Relaxed surfaces of LaP2 (Cc)

Miller indices refer to the conventional cell with roughly a = 12.5 Å, b = 13.9 Å, c = 8.8 Å, beta = 134.7°. A slab's termination, or an adsorbate's site, needn't be the most stable one. Unless it was free, the lattice is the bulk crystal's, which may come from another functional.

A (010) slab (16 La and 32 P atoms), relaxed in r2SCAN:
48
Lattice="8.8806 0 0 -0.0274 8.9623 0 0 0 28.7016" pbc="T T F"
P 7.408 2.826 7.787
La 6.158 5.365 8.153
La 4.438 8.948 8.327
P 8.783 4.171 8.804
P 3.464 6.358 8.875
P 1.533 7.476 8.91
P 5.569 2.708 9.197
P 7.053 7.995 9.193
P 2.018 0.632 9.467
La 2.739 3.533 10.038
La 8.171 1.569 10.434
P 5.73 4.196 10.837
P 5.827 8.549 10.957
La 8.234 6.065 11.144
La 2.84 7.866 11.668
P 7.028 3.52 12.476
P 1.831 5.061 12.507
P 1.447 2.881 12.553
P 5.751 7.066 12.568
P 3.409 1.845 12.676
P 0.019 8.656 12.7
La 6.14 0.923 13.747
La 4.427 4.471 13.819
P 7.638 7.299 13.853
P 3.197 7.299 14.848
La -0.014 4.471 14.883
La 1.7 0.923 14.955
P 7.849 1.845 16.026
P 4.46 8.656 16.002
P 5.887 2.881 16.149
P 1.311 7.066 16.134
P 2.588 3.52 16.225
P 6.271 5.061 16.195
La 7.28 7.866 17.034
La 3.794 6.065 17.558
P 1.387 8.549 17.744
P 1.289 4.196 17.865
La 3.731 1.569 18.268
La 7.18 3.533 18.664
P 6.458 0.632 19.234
P 1.129 2.708 19.504
P 2.613 7.995 19.508
P 7.905 6.358 19.827
P 5.973 7.476 19.792
P 4.342 4.171 19.897
La -0.002 8.948 20.374
La 1.718 5.365 20.549
P 2.968 2.826 20.915

A (010) slab with H added as an adsorbate (1 H, 16 La and 32 P atoms, net moment 1 μB), relaxed in r2SCAN with the first 34 atoms held:
49
Lattice="8.8806 0 0 -0.0274 8.9623 0 0 0 28.7016" pbc="T T F"
P 7.408 2.826 6.537
La 6.158 5.365 6.903
La 4.438 8.948 7.077
P 8.783 4.171 7.554
P 3.464 6.358 7.625
P 1.533 7.476 7.66
P 5.569 2.708 7.947
P 7.053 7.995 7.943
P 2.018 0.632 8.217
La 2.739 3.533 8.788
La 8.171 1.569 9.184
P 5.73 4.196 9.587
P 5.827 8.549 9.707
La 8.234 6.065 9.894
La 2.84 7.866 10.418
P 7.028 3.52 11.226
P 1.447 2.881 11.303
P 1.831 5.061 11.257
P 5.751 7.066 11.318
P 3.409 1.845 11.426
P 0.019 8.656 11.45
La 6.14 0.923 12.497
La 4.427 4.471 12.569
P 7.638 7.299 12.603
La -0.014 4.471 13.633
P 3.197 7.299 13.598
La 1.7 0.923 13.705
P 7.849 1.845 14.776
P 4.46 8.656 14.752
P 5.887 2.881 14.899
P 6.271 5.061 14.945
P 1.311 7.066 14.884
P 2.588 3.52 14.975
La 7.28 7.866 15.784
La 3.766 6.028 16.314
P 1.399 8.55 16.497
P 1.305 4.184 16.673
La 3.728 1.579 17.045
La 7.202 3.472 17.422
P 6.453 0.569 18.162
P 2.666 7.985 18.209
P 1.161 2.719 18.334
P 7.904 6.302 18.377
P 6.034 7.413 18.498
P 4.372 4.181 18.654
La 0.154 8.828 19.255
La 1.761 5.433 19.48
P 3.02 2.832 19.693
H 0.948 7.24 20.758

A (010) slab with H added as an adsorbate (1 H, 16 La and 32 P atoms, net moment 1 μB), relaxed in r2SCAN with the first 34 atoms held:
49
Lattice="8.8806 0 0 -0.0274 8.9623 0 0 0 28.7016" pbc="T T F"
P 7.408 2.826 6.537
La 6.158 5.365 6.903
La 4.438 8.948 7.077
P 8.783 4.171 7.554
P 3.464 6.358 7.625
P 1.533 7.476 7.66
P 5.569 2.708 7.947
P 7.053 7.995 7.943
P 2.018 0.632 8.217
La 2.739 3.533 8.788
La 8.171 1.569 9.184
P 5.73 4.196 9.587
P 5.827 8.549 9.707
La 8.234 6.065 9.894
La 2.84 7.866 10.418
P 7.028 3.52 11.226
P 1.447 2.881 11.303
P 1.831 5.061 11.257
P 5.751 7.066 11.318
P 3.409 1.845 11.426
P 0.019 8.656 11.45
La 6.14 0.923 12.497
La 4.427 4.471 12.569
P 7.638 7.299 12.603
La -0.014 4.471 13.633
P 3.197 7.299 13.598
La 1.7 0.923 13.705
P 7.849 1.845 14.776
P 4.46 8.656 14.752
P 5.887 2.881 14.899
P 6.271 5.061 14.945
P 1.311 7.066 14.884
P 2.588 3.52 14.975
La 7.28 7.866 15.784
La 3.777 6.023 16.287
P 1.427 8.493 16.531
P 1.232 4.213 16.572
La 3.692 1.599 17.179
La 7.227 3.545 17.382
P 6.443 0.579 18.102
P 1.011 2.681 18.167
P 2.632 7.901 18.299
P 4.5 4.202 18.483
P 6.077 7.412 18.52
P 7.975 6.35 18.65
La 0.129 0.038 19.118
La 1.93 5.098 19.347
P 3.802 2.899 20.088
H 4.896 3.049 20.996

A (010) slab with H added as an adsorbate (1 H, 16 La and 32 P atoms, net moment 1 μB), relaxed in r2SCAN with the first 34 atoms held:
49
Lattice="8.8806 0 0 -0.0274 8.9623 0 0 0 28.7016" pbc="T T F"
P 7.408 2.826 6.537
La 6.158 5.365 6.903
La 4.438 8.948 7.077
P 8.783 4.171 7.554
P 3.464 6.358 7.625
P 1.533 7.476 7.66
P 5.569 2.708 7.947
P 7.053 7.995 7.943
P 2.018 0.632 8.217
La 2.739 3.533 8.788
La 8.171 1.569 9.184
P 5.73 4.196 9.587
P 5.827 8.549 9.707
La 8.234 6.065 9.894
La 2.84 7.866 10.418
P 7.028 3.52 11.226
P 1.447 2.881 11.303
P 1.831 5.061 11.257
P 5.751 7.066 11.318
P 3.409 1.845 11.426
P 0.019 8.656 11.45
La 6.14 0.923 12.497
La 4.427 4.471 12.569
P 7.638 7.299 12.603
La -0.014 4.471 13.633
P 3.197 7.299 13.598
La 1.7 0.923 13.705
P 7.849 1.845 14.776
P 4.46 8.656 14.752
P 5.887 2.881 14.899
P 6.271 5.061 14.945
P 1.311 7.066 14.884
P 2.588 3.52 14.975
La 7.28 7.866 15.784
La 3.759 6.036 16.282
P 1.407 8.478 16.546
P 1.279 4.192 16.596
La 3.622 1.608 17.192
La 7.107 3.568 17.444
P 6.443 0.617 18.114
H 5.309 5.208 18.073
P 0.865 2.676 18.161
P 2.631 7.879 18.282
P 6.059 7.474 18.513
P 4.489 4.169 18.678
P 7.93 6.362 18.684
La 0.154 0.081 19.208
La 1.788 5.128 19.354
P 2.155 2.299 19.858

A (010) slab with H added as an adsorbate (1 H, 16 La and 32 P atoms, net moment 1 μB), relaxed in r2SCAN with the first 34 atoms held:
49
Lattice="8.8806 0 0 -0.0274 8.9623 0 0 0 28.7016" pbc="T T F"
P 7.408 2.826 6.537
La 6.158 5.365 6.903
La 4.438 8.948 7.077
P 8.783 4.171 7.554
P 3.464 6.358 7.625
P 1.533 7.476 7.66
P 5.569 2.708 7.947
P 7.053 7.995 7.943
P 2.018 0.632 8.217
La 2.739 3.533 8.788
La 8.171 1.569 9.184
P 5.73 4.196 9.587
P 5.827 8.549 9.707
La 8.234 6.065 9.894
La 2.84 7.866 10.418
P 7.028 3.52 11.226
P 1.447 2.881 11.303
P 1.831 5.061 11.257
P 5.751 7.066 11.318
P 3.409 1.845 11.426
P 0.019 8.656 11.45
La 6.14 0.923 12.497
La 4.427 4.471 12.569
P 7.638 7.299 12.603
La -0.014 4.471 13.633
P 3.197 7.299 13.598
La 1.7 0.923 13.705
P 7.849 1.845 14.776
P 4.46 8.656 14.752
P 5.887 2.881 14.899
P 6.271 5.061 14.945
P 1.311 7.066 14.884
P 2.588 3.52 14.975
La 7.28 7.866 15.784
La 3.805 6.083 16.267
P 1.403 8.524 16.508
P 1.272 4.174 16.596
La 3.675 1.569 17.103
La 7.255 3.509 17.365
P 6.411 0.602 18.002
P 1.034 2.659 18.215
P 2.603 7.927 18.284
P 6.004 7.412 18.523
P 4.516 4.247 18.577
P 7.968 6.332 18.557
La -0.005 8.954 19.107
La 1.773 5.202 19.274
P 4.114 2.923 20.159
H 2.927 3.579 20.75

A (010) slab with H added as an adsorbate (1 H, 16 La and 32 P atoms, net moment 1 μB), relaxed in r2SCAN with the first 34 atoms held:
49
Lattice="8.8806 0 0 -0.0274 8.9623 0 0 0 28.7016" pbc="T T F"
P 7.408 2.826 6.537
La 6.158 5.365 6.903
La 4.438 8.948 7.077
P 8.783 4.171 7.554
P 3.464 6.358 7.625
P 1.533 7.476 7.66
P 5.569 2.708 7.947
P 7.053 7.995 7.943
P 2.018 0.632 8.217
La 2.739 3.533 8.788
La 8.171 1.569 9.184
P 5.73 4.196 9.587
P 5.827 8.549 9.707
La 8.234 6.065 9.894
La 2.84 7.866 10.418
P 7.028 3.52 11.226
P 1.447 2.881 11.303
P 1.831 5.061 11.257
P 5.751 7.066 11.318
P 3.409 1.845 11.426
P 0.019 8.656 11.45
La 6.14 0.923 12.497
La 4.427 4.471 12.569
P 7.638 7.299 12.603
La -0.014 4.471 13.633
P 3.197 7.299 13.598
La 1.7 0.923 13.705
P 7.849 1.845 14.776
P 4.46 8.656 14.752
P 5.887 2.881 14.899
P 6.271 5.061 14.945
P 1.311 7.066 14.884
P 2.588 3.52 14.975
La 7.28 7.866 15.784
La 3.811 6.09 16.312
P 1.377 8.506 16.515
P 1.272 4.231 16.566
La 3.667 1.51 17.09
La 7.147 3.532 17.391
P 6.427 0.617 18.038
P 0.976 2.677 18.163
P 2.589 7.928 18.284
P 5.932 7.43 18.475
P 4.311 4.12 18.552
P 7.855 6.357 18.685
La 0.068 0.063 19.165
La 1.562 5.297 19.278
P 2.411 2.568 19.791
H 5.01 4.188 19.786
